Relaxed surfaces of TlBiCl6 (C2/m)

Miller indices refer to the conventional cell with roughly a = 13.7 Å, b = 3.9 Å, c = 9.7 Å, beta = 119.7°. A slab's termination, or an adsorbate's site, needn't be the most stable one. Unless it was free, the lattice is the bulk crystal's, which may come from another functional.

A (100) slab (3 Bi, 18 Cl and 3 Tl atoms), relaxed in r2SCAN+rVV10:
24
Lattice="3.9133 0 0 0 9.7061 0 0 0 29.9263" pbc="T T F"
Cl 0 2.085 7.218
Cl 0 5.65 7.335
Cl 1.957 8.676 7.882
Bi 1.957 1.451 8.997
Tl 1.957 6.299 8.97
Cl 1.957 3.947 10.097
Cl 0 6.956 10.594
Cl 0 0.78 10.766
Cl 1.957 8.424 13.195
Cl 1.957 2.25 13.34
Cl 0 5.27 13.848
Tl 0 2.905 14.963
Bi 0 7.758 14.963
Cl 0 0.539 16.078
Cl 1.957 3.559 16.586
Cl 1.957 7.091 16.731
Cl 0 5.029 19.161
Cl 0 8.559 19.332
Cl 1.957 1.862 19.829
Bi 1.957 4.358 20.929
Tl 1.957 9.217 20.957
Cl 1.957 6.839 22.044
Cl 0 0.16 22.592
Cl 0 3.724 22.708

A (100) slab (4 Bi, 24 Cl and 4 Tl atoms), relaxed in r2SCAN+rVV10 with the first 10 atoms held:
32
Lattice="3.9133 0 0 0 9.7061 0 0 0 35.8814" pbc="T T F"
Tl 0 2.905 14.963
Bi 0 7.758 14.963
Cl 0 0.533 16.126
Cl 1.957 3.581 16.603
Cl 1.957 7.07 16.741
Cl 0 5.045 19.14
Cl 0 8.534 19.278
Cl 1.957 1.876 19.756
Bi 1.957 4.357 20.918
Tl 1.957 9.21 20.918
Cl 0 2.073 7.221
Cl 0 5.638 7.339
Cl 1.957 8.665 7.884
Bi 1.957 1.439 9
Tl 1.957 6.287 8.974
Cl 1.957 3.935 10.105
Cl 0 6.946 10.595
Cl 0 0.773 10.77
Cl 1.957 8.425 13.196
Cl 1.957 2.238 13.351
Cl 0 5.27 13.841
Cl 1.957 6.845 22.041
Cl 0 0.171 22.53
Cl 0 3.689 22.685
Cl 1.957 1.635 25.112
Cl 1.957 5.169 25.286
Cl 0 8.18 25.777
Bi 0 0.97 26.882
Tl 0 5.828 26.907
Cl 0 3.45 27.997
Cl 1.957 6.477 28.543
Cl 1.957 0.336 28.661
